Relaxed crystal structures

YMn2GeC (Cmcm), relaxed in r2SCAN:
{"group": "Cmcm", "cell": {"a": 3.693, "b": 11.115, "c": 7.325}, "sites": [["Y", "4c", 0, 0.4616, 0.25], ["Mn", "8f", 0, 0.1644, 0.0546], ["Ge", "4c", 0, 0.739, 0.25], ["C", "4a", 0, 0, 0]]}
